Relaxed crystal structures

ThZnGa (Immm), relaxed in r2SCAN+rVV10:
{"group": "Immm", "cell": {"a": 4.271, "b": 7.428, "c": 8.258}, "sites": [["Th", "4i", 0, 0, 0.2494], ["Zn", "4g", 0, 0.3346, 0], ["Ga", "4h", 0, 0.3316, 0.5]]}

SrGaSi (P-6m2), relaxed in r2SCAN+rVV10:
{"group": "P-6m2", "cell": {"a": 4.171, "c": 4.696}, "sites": [["Sr", "1a", 0, 0, 0], ["Ga", "1d", "1/3", "2/3", 0.5], ["Si", "1f", "2/3", "1/3", 0.5]]}

Mg2GaN (P63/mmc), relaxed in r2SCAN+rVV10:
{"group": "P6_3/mmc", "cell": {"a": 3.142, "c": 14.352}, "sites": [["Mg", "4f", "1/3", "2/3", 0.0724], ["Ga", "2d", "1/3", "2/3", 0.75], ["N", "2a", 0, 0, 0]]}

Mg2Ga2N (P-3m1), relaxed in r2SCAN+rVV10:
{"group": "P-3m1", "cell": {"a": 3.145, "c": 9.131}, "sites": [["N", "1a", 0, 0, 0], ["Mg", "2d", "1/3", "2/3", 0.1134], ["Ga", "2d", "1/3", "2/3", 0.6151]]}

CaMgGaN (Pmmn), relaxed in r2SCAN+rVV10:
{"group": "Pmmn", "origin": 2, "cell": {"a": 3.354, "b": 4.077, "c": 10.662}, "sites": [["N", "2a", 0.25, 0.25, 0.0918], ["Mg", "2b", 0.25, 0.75, 0.0354], ["Ca", "2b", 0.25, 0.75, 0.7538], ["Ga", "2a", 0.25, 0.25, 0.5394]]}

Ca4Ga2N3H (P4mm), relaxed in r2SCAN+rVV10:
{"group": "P4mm", "cell": {"a": 3.538, "c": 12.334}, "sites": [["Ga", "1a", 0, 0, 0.054], ["N", "1a", 0, 0, 0.2083], ["Ca", "1b", 0.5, 0.5, 0.2036], ["Ca", "1a", 0, 0, 0.4069], ["H", "1b", 0.5, 0.5, 0.3954], ["N", "1a", 0, 0, 0.5886], ["Ca", "1b", 0.5, 0.5, 0.6083], ["Ca", "1a", 0, 0, 0.7872], ["N", "1b", 0.5, 0.5, 0.8072], ["Ga", "1b", 0.5, 0.5, 0.955]]}
